Relaxed point defects in AgCd2GaSe2S2 (Cm)

Each is one defect in a periodic cell, named by the atoms that it adds and removes. Nearby atoms may have rearranged, and its site needn't be the most stable one. Unless it was free, the lattice is the bulk crystal's, which may come from another functional.

One interstitial Ga atom (Ag6Cd12Ga7S12Se12, charge +3), loosely relaxed in r2SCAN+rVV10:
49
Lattice="4.3397 -6.0694 6.5022 4.3397 6.0694 6.5022 -10.6486 -6.0694 6.4925" pbc="T T T"
Ga -1.654 -2.041 3.341
S -1.653 -4.128 4.457
S -1.648 0.055 4.453
Se 1.942 -2.022 5.232
Se -5.42 -3.969 5.318
Se 2.111 2.128 5.378
Cd 0.487 -4.082 5.792
Cd 0.483 0.034 5.795
Ag 4.282 -2.057 6.446
Ag -3.109 -4.099 6.574
Ag -3.105 0.01 6.57
Ga 2.376 4.058 6.806
S -3.111 -6.148 7.98
S -3.083 -2.04 7.993
S 4.212 4.013 8.127
S 4.421 -3.966 8.193
S 4.407 -0.107 8.167
Se -6.961 -6.083 8.286
Se 0.445 -4.093 8.406
Se 0.445 0.048 8.407
Cd -8.33 -8.081 9.215
Cd -8.233 -4.076 9.228
Cd -1.025 -6.088 9.297
Cd -0.971 -2.021 9.32
Cd -1.024 2.044 9.295
Ga -4.816 -6.118 9.414
Ga -4.797 -2.028 9.409
Ga 2.564 -4.123 9.473
Ga 2.566 0.052 9.471
S -4.793 -4.085 10.711
S 2.474 -2.034 10.732
S -4.786 0.041 10.705
S -4.904 -8.097 10.779
Cd 4.892 -2.023 10.872
Se -1.084 -6.112 11.824
Se -1.16 -2.006 11.84
Se 6.463 -0.1 11.861
Cd -2.716 -8.077 12.047
Cd -2.621 -4.087 12.047
Cd -2.62 0.077 12.049
Ag -5.962 -11.529 12.788
Ag -5.961 -4.589 12.824
Ag 1.213 -2.038 12.923
S 1.233 -3.996 14.472
Se -2.603 -8.091 14.812
Se -2.623 -4.013 14.788
Se 5.013 -2.018 14.991
Cd -3.911 -6.03 15.695
Ga -0.471 -4.004 15.908

One interstitial Ga atom (Ag6Cd12Ga7S12Se12, charge +2, atomic moments summing to 0.6 μB), loosely relaxed in r2SCAN+rVV10:
49
Lattice="4.3397 -6.0694 6.5022 4.3397 6.0694 6.5022 -10.6486 -6.0694 6.4925" pbc="T T T"
Ga -1.627 -2.051 3.455
S -1.663 0.09 4.444
Se 1.955 -2.029 5.224
Se -5.424 -3.979 5.29
Se 2.106 2.122 5.38
Cd 0.464 -4.082 5.76
Cd 0.454 0.016 5.766
Ag 4.288 -2.059 6.451
Ag -3.098 0.008 6.548
Ag -3.103 -4.086 6.558
Ga 2.369 4.055 6.828
S -3.108 -6.133 7.986
S -3.083 -2.034 7.99
S 4.197 3.996 8.136
S 4.397 -3.964 8.19
S 4.385 -0.107 8.157
Se -6.965 -6.082 8.297
Se 0.478 -4.078 8.368
Se 0.472 0.032 8.371
Cd -8.373 -8.078 9.2
Cd -8.271 -4.071 9.215
Cd -0.978 -6.067 9.263
Cd -0.936 -2.026 9.286
Cd -0.982 2.026 9.254
Ga -4.81 -6.118 9.418
Ga -4.793 -2.032 9.409
Ga 2.566 0.028 9.549
Ga 2.56 -4.092 9.568
S -4.793 -4.083 10.713
S 2.463 -2.023 10.749
S -4.781 0.041 10.698
S -4.898 -8.096 10.776
Cd 4.88 -2.02 10.885
S 2.674 1.888 10.959
Se -1.091 -6.109 11.801
Se -1.155 -2.01 11.815
Se 6.474 -0.102 11.863
Cd -2.709 -8.082 12.049
Cd -2.624 -4.085 12.062
Cd -2.619 0.069 12.057
Ag -5.954 -11.489 12.769
Ag -5.962 -4.578 12.831
Ag 1.224 -2.028 12.932
S 1.233 -4.001 14.471
Se -2.603 -8.091 14.816
Se -2.631 -4.018 14.803
Se 5.03 -2.019 15.013
Cd -3.952 -6.039 15.682
Ga -0.467 -4.001 15.908

S in place of one Ag atom (Ag5Cd12Ga6S13Se12, charge +1), loosely relaxed in r2SCAN+rVV10:
48
Lattice="4.3397 -6.0694 6.5022 4.3397 6.0694 6.5022 -10.6486 -6.0694 6.4925" pbc="T T T"
Ga -1.723 -2.049 3.073
S -1.629 -0.003 4.336
Se -5.499 -4.061 5.326
Se 2.037 -2.045 5.307
Se 2.022 2.037 5.284
Cd 0.524 -0.009 5.722
Cd 0.517 -4.056 5.784
Ag -3.082 -4.136 6.41
Ag -3.038 0.005 6.526
S 3.711 -6.069 7.248
S -3.06 -2.086 7.911
S -3.093 -6.068 8.024
S 4.311 -3.972 8.034
S 4.482 0.018 8.078
S 4.327 3.965 8.052
Se -7.004 -6.071 8.255
Se 0.546 0.008 8.404
Se 0.5 -4.055 8.457
Cd -8.36 -4.071 9.249
Cd -8.354 -8.064 9.271
Ga -4.796 -1.982 9.327
Cd -0.967 -1.994 9.291
Cd -0.961 2.013 9.3
Ga -4.86 -6.068 9.399
Cd -0.986 -6.064 9.373
Ga 2.703 0.003 9.46
Ga 2.615 -4.026 9.577
S -4.887 0.004 10.624
S -4.853 -8.102 10.701
S -4.855 -4.027 10.702
S 2.744 -1.974 10.833
S 2.742 1.98 10.84
Se -1.156 -2.001 11.82
Se 6.502 -0.001 11.827
Se -1.116 -6.063 11.9
Cd -2.698 -8.08 12.04
Cd -2.7 -4.047 12.039
Cd -2.763 0.001 11.98
Cd 4.854 -2.018 12.283
Ag -6.208 -7.978 12.919
Ag -6.229 -4.128 12.905
Ag 1.257 -1.933 12.911
S 1.286 -3.977 14.418
Se -2.641 -8.125 14.777
Se -2.636 -3.997 14.775
Se 4.842 -2.001 14.956
Cd -3.901 -6.06 15.734
Ga -0.453 -4.087 15.827

S in place of one Cd atom (Ag6Cd11Ga6S13Se12, charge +2), loosely relaxed in r2SCAN+rVV10:
48
Lattice="4.3397 -6.0694 6.5022 4.3397 6.0694 6.5022 -10.6486 -6.0694 6.4925" pbc="T T T"
Ga -1.707 -1.969 2.907
S -1.596 -0.003 4.169
Se -5.441 -4.065 5.281
Se 1.961 -1.748 5.485
Se 1.977 1.775 5.467
Cd 0.415 -4.044 5.762
S 0.73 0.023 6.043
Ag -3.046 -0.042 6.223
Ag -3.065 -4.063 6.452
S 4.325 -4.037 7.941
S -3.185 -1.985 7.911
S -3.12 -6.09 7.972
S 4.441 0 7.958
S 4.351 4.036 7.956
Se -6.986 -6.046 8.393
Se 0.428 -4.044 8.406
Se 0.635 -0.022 8.414
Cd -8.536 -4.106 9.242
Cd -1.088 2.028 9.248
Cd -8.518 -7.984 9.273
Cd -1.019 -6.097 9.341
Cd -1.119 -2.089 9.253
Ga 2.621 -4.101 9.41
Ga -4.843 -2.02 9.43
Ga -4.798 -6.069 9.452
Ga 2.866 -0.001 9.537
S -4.804 -8.1 10.772
S -4.801 -4.029 10.773
S 2.71 -2.048 10.773
S -4.83 0.001 10.759
S 2.71 2.047 10.772
Se -1.077 -1.954 11.781
Se 6.343 0.021 11.82
Se -1.195 -6.044 11.878
Cd -2.659 -8.126 12.207
Cd -2.652 -3.955 12.206
Cd -2.694 0.015 12.168
Cd 4.767 -1.989 12.26
Ag -6.104 -8.111 12.939
Ag -6.099 -4.026 12.944
Ag -6.2 -0.011 12.916
Ag 1.296 -2.087 12.973
S 1.171 -4.139 14.419
Se -2.712 -8.146 14.944
Se -2.698 -3.943 14.941
Se 4.781 -2.058 14.903
Cd -4.054 -6.037 15.768
Ga -0.488 -4.053 15.93

S in place of one Cd atom (Ag6Cd11Ga6S13Se12, charge +1, atomic moments summing to 0.7 μB), relaxed in r2SCAN+rVV10:
48
Lattice="4.3397 -6.0694 6.5022 4.3397 6.0694 6.5022 -10.6486 -6.0694 6.4925" pbc="T T T"
Ga -1.713 -1.96 2.924
S -1.745 -0.004 4.185
S -1.615 -3.959 4.314
Se 2.11 -1.773 5.323
Se 2.126 1.812 5.315
Se -5.496 -4.027 5.39
Cd 0.473 -3.936 5.724
S 0.895 0.026 5.742
Ag -3.056 -4.026 6.448
Ag -3.051 0.009 6.36
S 4.327 -4.052 7.944
S 4.332 4.04 7.945
S -3.115 -6.082 7.951
S -3.138 -1.992 7.978
S 4.352 -0.001 8.074
Se -6.964 -6.063 8.325
Se 0.456 -3.978 8.366
Se 0.526 0.005 8.613
Cd -8.487 -8.013 9.16
Cd -0.957 -6.063 9.243
Cd -8.487 -4.111 9.154
Cd -1.042 -2.031 9.35
Ga -4.801 -6.077 9.426
Ga 2.623 -4.12 9.427
Ga -4.841 -2.03 9.425
Cd -1.035 2.048 9.355
Ga 2.687 -0.002 9.594
S -4.841 -8.09 10.767
S -4.831 -4.06 10.759
S 2.73 -2.111 10.811
S -4.85 -0.005 10.755
Se -1.147 -6.074 11.792
Se -1.16 -2.044 11.886
Se 6.289 0.018 11.897
Cd -2.69 0.001 12.079
Cd -2.708 -8.071 12.197
Cd -2.703 -4.077 12.205
Cd 4.819 -2.1 12.222
Ag 1.28 -2.066 12.932
Ag -6.238 -0.007 12.898
Ag -6.106 -8.059 13.009
Ag -6.082 -4.088 13
S 1.202 -4.081 14.49
Se -2.711 -8.09 14.934
Se -2.716 -4.04 14.939
Se 4.799 -2.079 14.864
Cd -4.14 -6.07 15.857
Ga -0.506 -4.053 15.931

S in place of one Ga atom (Ag6Cd12Ga5S13Se12, charge +1), loosely relaxed in r2SCAN+rVV10:
48
Lattice="4.3397 -6.0694 6.5022 4.3397 6.0694 6.5022 -10.6486 -6.0694 6.4925" pbc="T T T"
Ga -1.665 -1.993 2.975
S -1.777 -0.006 4.344
Se -5.42 -3.996 5.316
Se 2.039 -1.963 5.383
Se 2.042 1.954 5.384
Cd 0.545 -4.035 5.585
Cd 0.396 -0.003 5.658
Ag -3.062 -3.836 6.439
Ag -10.575 -6.061 6.483
Ag 4.376 -2.128 6.663
Ag 4.382 2.125 6.665
S -3.261 -6.07 7.732
S -3.127 -1.966 8.048
S 4.343 -0.002 8.013
S 4.488 -4.134 8.139
S 4.486 4.136 8.136
Se -6.726 -6.067 8.253
Se 0.525 -4.063 8.327
Se 0.483 -0.003 8.387
S -4.65 -6.08 9.163
Cd -0.904 -6.076 9.246
Cd -0.915 -2.051 9.27
Cd -0.918 2.039 9.277
Cd -8.264 -8.105 9.364
Cd -8.262 -4.024 9.367
Ga 2.673 -4.092 9.478
Ga -4.866 -1.956 9.534
Ga 2.632 -0.007 9.458
S 2.691 -2.042 10.78
S -4.83 -0.002 10.832
S 2.693 2.031 10.781
S -5.014 -8.473 10.988
S -5.012 -3.669 10.986
Se -1.379 -6.072 11.726
Se -1.076 -2.083 11.812
Se 6.407 -0.007 11.799
Cd -2.567 -0.007 11.942
Cd -2.837 -8.187 12.121
Cd -2.835 -3.959 12.12
Cd 4.882 -2.047 12.091
Ag 1.277 -2.231 12.944
Ag 0.956 -6.065 12.964
S 1.213 -4.101 14.554
Se -2.641 -8.071 14.822
Se -2.641 -4.061 14.822
Se 4.864 -2.02 14.833
Cd -4.107 -6.068 15.747
Ga -0.527 -4.119 16.036

Se in place of one Ag atom (Ag5Cd12Ga6S12Se13, charge +1), relaxed in r2SCAN+rVV10:
48
Lattice="4.3397 -6.0694 6.5022 4.3397 6.0694 6.5022 -10.6486 -6.0694 6.4925" pbc="T T T"
Ga -1.712 -2.08 3.067
S -1.598 -0.001 4.302
Se -5.525 -4.071 5.327
Se 2.045 -2.05 5.295
Se 2.028 2.041 5.278
Cd 0.534 -0.009 5.712
Cd 0.492 -4.022 5.831
Ag -3.121 -4.118 6.427
Ag -3.005 0.003 6.487
Se 3.767 -6.075 7.191
S -3.043 -2.07 7.913
S -3.114 -6.068 8.009
S 4.297 -3.804 8.017
S 4.303 3.801 8.032
S 4.528 0.019 8.154
Se -7.056 -6.067 8.284
Se 0.591 0.009 8.402
Se 0.489 -4.046 8.488
Cd -8.409 -8.096 9.249
Cd -8.416 -4.038 9.232
Ga -4.786 -1.981 9.318
Cd -0.955 -1.958 9.302
Cd -0.953 1.976 9.306
Ga -4.881 -6.066 9.382
Cd -1.015 -6.061 9.366
Ga 2.727 0.001 9.507
Ga 2.632 -3.996 9.564
S -4.892 0.003 10.611
S -4.841 -8.09 10.684
S -4.839 -4.039 10.685
S 2.732 -1.971 10.874
S 2.726 1.972 10.882
Se -1.178 -1.986 11.827
Se 6.452 -0.001 11.841
Se -1.097 -6.064 11.896
Cd -2.692 -8.069 12.03
Cd -2.689 -4.056 12.031
Cd -2.804 0.004 12.031
Cd 4.832 -2.053 12.333
Ag -6.21 -4.282 12.841
Ag -6.189 -7.825 12.856
Ag 1.228 -1.947 12.925
S 1.3 -3.994 14.416
Se -2.62 -8.143 14.764
Se -2.619 -3.988 14.765
Se 4.829 -2.008 14.989
Cd -3.82 -6.066 15.747
Ga -0.444 -4.087 15.817

Se in place of one Cd atom (Ag6Cd11Ga6S12Se13, charge +2), loosely relaxed in r2SCAN+rVV10:
48
Lattice="4.3397 -6.0694 6.5022 4.3397 6.0694 6.5022 -10.6486 -6.0694 6.4925" pbc="T T T"
Ga -1.697 -2.062 2.877
S -1.593 -0.002 4.13
Se -5.441 -4.06 5.327
Se 1.951 -1.821 5.437
Se 1.953 1.822 5.424
Cd 0.445 -4.067 5.758
Se 0.472 0.001 5.925
Ag -2.99 -0.004 6.209
Ag -3.054 -4.024 6.483
S 4.347 -4.03 7.934
S -3.136 -1.951 7.929
S 4.359 4.022 7.94
S -3.109 -6.072 7.984
S 4.427 -0.002 7.967
Se -7.007 -6.065 8.401
Se 0.436 -4.027 8.417
Se 0.602 0.001 8.493
Cd -8.5 -8.043 9.271
Cd -8.508 -4.088 9.257
Cd -1.065 -2.029 9.297
Cd -1.053 2.04 9.298
Ga -4.813 -6.07 9.437
Cd -1.017 -6.069 9.37
Ga 2.637 -4.01 9.382
Ga -4.821 -2.008 9.415
Ga 2.827 -0.002 9.518
S -4.806 -8.1 10.763
S -4.806 -4.033 10.76
S 2.711 -2.039 10.784
S -4.818 0.001 10.759
S 2.715 2.035 10.783
Se -1.1 -1.99 11.827
Se 6.361 0.002 11.833
Se -1.161 -6.059 11.91
Cd -2.67 -8.125 12.204
Cd -2.673 -3.992 12.202
Cd -2.684 0.01 12.17
Cd 4.79 -2.004 12.251
Ag -6.135 -8.094 12.914
Ag -6.133 -4.049 12.91
Ag -6.191 -0.008 12.916
Ag 1.281 -2.059 12.992
S 1.209 -4.127 14.438
Se -2.692 -8.136 14.934
Se -2.688 -3.992 14.933
Se 4.784 -2.033 14.912
Cd -4.074 -6.063 15.78
Ga -0.479 -4.06 15.921

Se in place of one Cd atom (Ag6Cd11Ga6S12Se13, charge +1, atomic moments summing to 0.7 μB), loosely relaxed in r2SCAN+rVV10:
48
Lattice="4.3397 -6.0694 6.5022 4.3397 6.0694 6.5022 -10.6486 -6.0694 6.4925" pbc="T T T"
Ga -1.73 -2.065 2.898
S -1.85 -0.004 4.151
S -1.628 -4.012 4.321
Se -5.46 -4.039 5.336
Se 0.517 0.011 5.338
Se 2.03 -1.867 5.368
Se 2.055 1.878 5.37
Cd 0.47 -4.017 5.741
Ag -3.077 -4.016 6.489
S -3.141 -6.076 7.981
S 4.355 -4.037 7.988
S -3.101 -1.987 8.004
S 4.362 4.037 7.993
S 4.424 -0.001 8.076
Se -7.025 -6.062 8.41
Se 0.418 -3.997 8.399
Se 0.633 -0.006 8.396
Cd -8.449 -4.007 9.249
Cd -8.442 -8.117 9.252
Cd -0.994 -6.077 9.287
Cd -0.956 -1.899 9.31
Cd -0.943 1.896 9.305
Ga -4.834 -6.071 9.444
Ga 2.603 -4.011 9.395
Ga -4.808 -2.011 9.451
Ga 2.702 -0.004 9.537
S -4.851 -8.095 10.787
S -4.846 -4.042 10.785
S 2.717 -2.067 10.824
S -4.805 0.002 10.789
Se -1.196 -6.057 11.823
Se -1.113 -2.008 11.845
Se 6.362 0.01 11.889
Cd -2.692 -8.114 12.162
Cd -2.691 -3.998 12.164
Cd 4.826 -2.047 12.231
Cd -2.661 0.01 12.196
Ag 1.205 -6.087 12.876
Ag -6.16 -8.058 12.995
Ag -6.14 -4.079 13
Ag 1.273 -2.073 12.992
Ag -6.184 -0.002 12.956
S 1.248 -4.098 14.503
Se -2.642 -8.075 14.893
Se -2.637 -4.047 14.894
Se 4.769 -2.073 14.893
Cd -4.061 -6.059 15.841
Ga -0.459 -4.057 15.949

Se in place of one Ga atom (Ag6Cd12Ga5S12Se13, charge +1), loosely relaxed in r2SCAN+rVV10:
48
Lattice="4.3397 -6.0694 6.5022 4.3397 6.0694 6.5022 -10.6486 -6.0694 6.4925" pbc="T T T"
Ga -1.668 -1.999 2.969
S -1.76 -0.003 4.327
Se -5.411 -4.017 5.326
Se 2.034 -1.969 5.392
Se 2.037 1.961 5.39
Cd 0.532 -4.035 5.607
Cd 0.397 -0.002 5.668
Ag -3.03 -3.845 6.417
Ag 4.391 -2.129 6.639
Ag 4.394 2.128 6.641
S -3.175 -6.07 7.758
S -3.125 -1.964 8.029
S 4.345 -0.003 7.991
S 4.468 -4.135 8.112
S 4.466 4.136 8.112
Se -6.804 -6.068 8.284
Se 0.517 -4.054 8.34
Se 0.47 0 8.389
Cd -0.901 -6.075 9.249
Se -4.649 -6.081 9.347
Cd -0.934 -2.045 9.279
Cd -0.936 2.041 9.286
Cd -8.319 -8.114 9.372
Cd -8.317 -4.021 9.372
Ga 2.632 -0.007 9.433
Ga 2.669 -4.083 9.468
Ga -4.863 -1.94 9.49
S 2.7 -2.036 10.764
S -4.836 -0.006 10.82
S 2.702 2.024 10.764
S -4.979 -8.497 10.974
S -4.976 -3.65 10.975
Se -1.383 -6.07 11.732
Se -1.067 -2.056 11.823
Se 6.391 -0.006 11.802
Cd -2.582 -0.004 11.952
Cd -2.798 -8.2 12.146
Cd -2.795 -3.94 12.147
Cd 4.87 -2.046 12.108
Ag 0.99 -6.068 12.916
Ag 1.309 -2.224 12.925
Ag -6.239 0.006 12.958
S 1.215 -4.108 14.534
Se -2.66 -8.077 14.836
Se -2.66 -4.058 14.838
Se 4.86 -2.025 14.844
Cd -4.126 -6.068 15.751
Ga -0.525 -4.143 15.992

Ag in place of one S atom (Ag7Cd12Ga6S11Se12, charge +1), loosely relaxed in r2SCAN+rVV10:
48
Lattice="4.3397 -6.0694 6.5022 4.3397 6.0694 6.5022 -10.6486 -6.0694 6.4925" pbc="T T T"
Ga -1.737 -1.952 2.888
S -1.669 -0.003 4.298
Se 2.072 -2.03 5.339
Se 2.07 2.045 5.344
Se -5.359 -4.172 5.487
Cd 0.534 0.007 5.593
Cd 0.453 -3.962 5.8
Ag -2.86 -3.485 6.237
Ag -3.897 -6.037 7.156
S 4.337 -4.106 7.975
S 4.454 -0.01 7.998
S 4.343 4.097 7.967
S -3.037 -1.956 8.122
Se 0.548 -0.008 8.343
Se 0.331 -4.143 8.473
Se -6.923 -6.069 8.55
Cd -1.663 -6.084 8.905
Cd -8.512 -8.095 9.29
Cd -8.516 -4.048 9.295
Ga 2.599 -4.124 9.401
Cd -0.825 -1.979 9.42
Ga 2.708 -0.008 9.392
Cd -0.822 1.958 9.423
Ga -4.808 -2.066 9.518
Ga -4.635 -6.078 9.575
S 2.745 -2.071 10.694
S 2.758 2.072 10.681
S -4.789 -0.004 10.81
S -4.682 -8.124 10.891
S -4.691 -4.029 10.889
Se -1.124 -6.081 11.486
Se 6.229 0.005 11.894
Se -1.037 -1.92 11.982
Cd -2.498 -8.095 12.301
Cd -2.503 -4.068 12.294
Cd 4.787 -2.092 12.301
Cd -2.803 -0.01 12.366
Ag 1.453 -2.535 12.767
Ag 1.143 -6.073 12.921
Ag -6.195 -8.112 12.986
Ag -6.199 -4.048 12.993
S 1.311 -4.11 14.624
Se -2.627 -8.097 14.96
Se -2.621 -4.044 14.955
Se 4.671 -1.943 14.978
Cd -4.092 -6.066 15.876
Ga -0.463 -4.018 16.018
Ag -1.97 -6.072 19.355

Ag in place of one S atom (Ag7Cd12Ga6S11Se12, charge -1), relaxed in r2SCAN+rVV10:
48
Lattice="4.3397 -6.0694 6.5022 4.3397 6.0694 6.5022 -10.6486 -6.0694 6.4925" pbc="T T T"
Ga -1.727 -1.977 2.98
S -1.692 0.002 4.362
Se 2.04 -2.033 5.281
Se 2.061 2.035 5.279
Se -5.275 -4.128 5.423
Cd 0.519 0.01 5.61
Cd 0.482 -4.002 5.843
Ag 4.359 -2.087 6.545
Ag -2.668 -3.997 6.587
Ag -4.276 -6.079 7.297
S 4.339 -4.107 8.043
S -3.072 -1.945 8.002
S 4.424 0.001 7.978
S 4.332 4.106 8.045
Se 0.59 -0.001 8.349
Se -6.927 -6.068 8.422
Cd -1.729 -6.091 8.495
Se 0.391 -4.141 8.51
Cd -8.423 -8.08 9.22
Cd -8.416 -4.051 9.216
Cd -0.877 -1.969 9.334
Cd -0.88 1.955 9.347
Ga 2.62 -4.089 9.481
Ga -4.767 -1.982 9.53
Ga 2.743 0.004 9.471
Ga -4.494 -6.075 9.896
S 2.773 -2.026 10.755
S -4.799 -0.004 10.816
S 2.746 2.031 10.761
S -4.759 -8.435 11.017
S -4.75 -3.72 11.006
Se -1.284 -6.083 11.233
Se 6.304 0.01 11.832
Se -0.95 -1.949 11.911
Cd -2.52 -8.136 12.213
Cd -2.511 -4.025 12.213
Cd -2.72 0.003 12.236
Cd 4.846 -2.062 12.338
Ag 0.871 -6.061 12.814
Ag -6.266 -3.981 13.037
Ag 1.632 -2.11 13.038
S 1.269 -4.126 14.515
Se -2.583 -8.063 14.888
Se -2.59 -4.067 14.887
Se 4.723 -1.943 15.005
Cd -4.085 -6.068 15.794
Ga -0.437 -4.094 16.033
Ag -1.951 -6.07 19.432

Ag in place of one Se atom (Ag7Cd12Ga6S12Se11, charge +1), loosely relaxed in r2SCAN+rVV10:
48
Lattice="4.3397 -6.0694 6.5022 4.3397 6.0694 6.5022 -10.6486 -6.0694 6.4925" pbc="T T T"
Ag 0.011 -0.004 0.05
Ga -1.726 -2.081 2.975
S -1.609 -0.003 4.274
Se -5.482 -4.027 5.294
Se 2.012 -2.122 5.293
Se 2.004 2.133 5.297
Cd 0.612 0.004 5.578
Cd 0.416 -4.086 5.856
Ag -3.1 -4.189 6.529
Ag -2.665 -0.004 6.49
S -3.159 -2.01 7.94
S 4.311 -4.003 8.002
S 4.411 -0.007 8.028
S 4.306 3.996 7.999
S -2.96 -6.067 8.237
Se 0.568 -0.005 8.316
Se -7.079 -6.065 8.391
Se 0.37 -7.953 8.593
Se 0.378 -4.186 8.592
Cd -8.504 -8.184 9.235
Cd -8.5 -3.948 9.241
Cd -0.933 -1.973 9.232
Cd -0.93 1.963 9.23
Ga -4.882 -6.066 9.378
Ga -4.853 -1.993 9.441
Ga 2.621 -3.993 9.481
Ga 2.706 -0.004 9.489
Cd -1.004 -6.068 10.075
S -4.862 -8.096 10.741
S -4.871 -4.037 10.745
S 2.66 -1.992 10.841
S -4.85 0.001 10.798
S 2.661 1.99 10.838
Cd -2.599 -7.988 11.85
Se -1.143 -2.045 11.799
Cd -2.612 -4.144 11.852
Se 6.335 0.005 11.864
Cd -2.694 0 12.185
Cd 4.753 -1.968 12.363
Ag -6.261 -8.042 12.935
Ag -6.274 -4.112 12.939
Ag -1.087 -6.061 12.995
Ag 1.239 -1.882 13.037
S 1.184 -4.064 14.444
Se -2.601 -8.019 14.729
Se -2.602 -4.115 14.729
Cd -4.089 -6.068 15.83
Ga -0.51 -4.076 15.943

Ag in place of one Se atom (Ag7Cd12Ga6S12Se11, charge -1), relaxed in r2SCAN+rVV10:
48
Lattice="4.3397 -6.0694 6.5022 4.3397 6.0694 6.5022 -10.6486 -6.0694 6.4925" pbc="T T T"
Ga -1.723 -2.059 2.928
S -1.665 -0.046 4.283
Se 2.054 1.876 4.901
Se -5.404 -4.118 5.387
Se 1.994 -2.06 5.357
Cd 0.488 0.009 5.736
Cd 0.422 -4.071 5.805
Ag -2.939 -4.046 6.484
Ag -3.05 -0.014 6.499
S 4.246 3.975 7.908
Ag -6.636 -6.897 7.951
S -2.833 -6.038 7.98
S 4.388 -4.041 8.043
S 4.383 -0.009 7.963
S -3.092 -2.019 8.053
Se 0.488 0.035 8.436
Se 0.483 -3.943 8.521
Cd -8.214 -4.844 8.804
Cd -8.715 -7.953 9.311
Ga -4.755 -6.084 9.344
Cd -0.995 2.087 9.338
Cd -0.808 -6.088 9.378
Ga -4.872 -2.078 9.443
Ga 2.699 -0.011 9.445
Ga 2.693 -4.058 9.472
Cd -1.008 -1.916 9.476
S -5.004 -0.011 10.658
S -4.735 -3.942 10.829
S 2.72 -2.02 10.796
S 2.697 2.017 10.772
S -4.677 -8.304 10.931
Se 6.327 0.015 11.79
Se -1.13 -6.014 11.908
Cd 4.967 -2.148 12.029
Se -1.186 -1.781 12.055
Cd -3.031 0.269 12.15
Cd -2.635 -3.932 12.197
Cd -2.573 -8.122 12.312
Ag -6.39 -4.11 12.826
Ag -6.206 -8.157 12.939
Ag -6.278 -12.098 12.983
Ag 1.367 -1.965 12.963
S 1.211 -4.028 14.503
Se 4.842 -2.053 14.797
Se -2.709 -3.887 14.931
Se -2.755 -8.31 14.976
Cd -4.063 -6.09 15.724
Ga -0.494 -4.026 15.985

Ag in place of one Ga atom (Ag7Cd12Ga5S12Se12, charge -2), relaxed in r2SCAN+rVV10:
48
Lattice="4.3397 -6.0694 6.5022 4.3397 6.0694 6.5022 -10.6486 -6.0694 6.4925" pbc="T T T"
Ga -1.684 -2.033 2.931
S -1.71 -0.005 4.281
Se -5.379 -4.079 5.347
Se 1.951 -2.041 5.308
Se 1.957 2.041 5.309
Cd 0.411 -4.062 5.729
Cd 0.437 0.001 5.656
Ag -2.942 -3.984 6.458
S -2.865 -6.077 7.745
S 4.37 -0.004 7.933
S 4.358 -4.079 8.008
S -3.134 -1.984 8.026
S 4.356 4.07 8.008
Se -7.063 -6.067 8.344
Se 0.489 -4.037 8.421
Se 0.475 0.005 8.366
Cd -8.43 -8.048 9.253
Cd -1.007 -6.066 9.303
Cd -8.428 -4.089 9.253
Cd -0.99 -2.012 9.316
Cd -0.992 2.022 9.318
Ga 2.659 -4.048 9.434
Ga 2.664 -0.002 9.387
Ag -4.65 -6.095 9.474
Ga -4.825 -2.013 9.533
S 2.695 -2.024 10.708
S 2.693 2.019 10.712
S -4.807 -0.008 10.816
S -4.823 -8.314 10.909
S -4.82 -3.842 10.899
Se -1.233 -6.075 11.835
Se -1.039 -1.992 11.849
Se 6.311 0.002 11.802
Cd -2.68 -8.197 12.19
Cd -2.679 -3.948 12.189
Cd 4.754 -2.009 12.226
Cd -2.678 -0.002 12.247
Ag -6.294 -8.161 12.947
Ag 1.162 -6.07 12.927
Ag -6.283 -3.985 12.947
Ag -6.266 -0.004 12.928
Ag 1.401 -2.096 12.952
S 1.204 -4.09 14.531
Se -2.645 -8.087 14.905
Se -2.643 -4.051 14.907
Se 4.826 -2.026 14.92
Cd -4.122 -6.068 15.747
Ga -0.485 -4.073 16.04

Ag in place of one Ga atom (Ag7Cd12Ga5S12Se12, charge -1, atomic moments summing to 0.8 μB), relaxed in r2SCAN+rVV10:
48
Lattice="4.3397 -6.0694 6.5022 4.3397 6.0694 6.5022 -10.6486 -6.0694 6.4925" pbc="T T T"
Ga -1.692 -2.025 2.942
S -1.741 -0.003 4.301
Se -5.414 -4.084 5.324
Se 1.978 -2.032 5.305
Se 1.983 2.03 5.306
Cd 0.446 0.001 5.606
Cd 0.442 -4.055 5.667
Ag -3.066 -3.988 6.504
S -2.879 -6.075 7.762
S 4.372 -0.003 7.935
S 4.354 -4.083 8.018
S -3.115 -2.013 8.023
S 4.351 4.078 8.016
Se 0.498 0.002 8.333
Se -7.039 -6.074 8.351
Se 0.497 -4.031 8.379
Cd -8.429 -8.043 9.249
Cd -0.938 -6.065 9.28
Cd -8.427 -4.106 9.251
Cd -0.93 -2.004 9.297
Cd -0.93 2.005 9.3
Ga 2.651 -4.055 9.446
Ga 2.672 0.001 9.399
Ag -4.619 -6.085 9.508
Ga -4.837 -2.017 9.536
S 2.675 -2.019 10.733
S 2.668 2.016 10.738
S -4.793 -0.003 10.793
S -4.824 -8.296 10.906
S -4.822 -3.852 10.898
Se -1.224 -6.071 11.808
Se -1.066 -1.993 11.824
Se 6.337 0.001 11.798
Cd -2.694 -8.178 12.208
Cd -2.695 -3.961 12.207
Cd 4.788 -2.017 12.168
Cd -2.704 -0.007 12.272
Ag -6.249 -0.001 12.927
Ag -6.277 -8.169 12.969
Ag 1.089 -6.072 13.024
Ag -6.267 -3.977 12.967
Ag 1.286 -2.092 12.997
S 1.227 -4.061 14.525
Se -2.641 -8.093 14.903
Se -2.639 -4.053 14.903
Se 4.832 -2.034 14.882
Cd -4.123 -6.073 15.745
Ga -0.495 -4.058 16.039
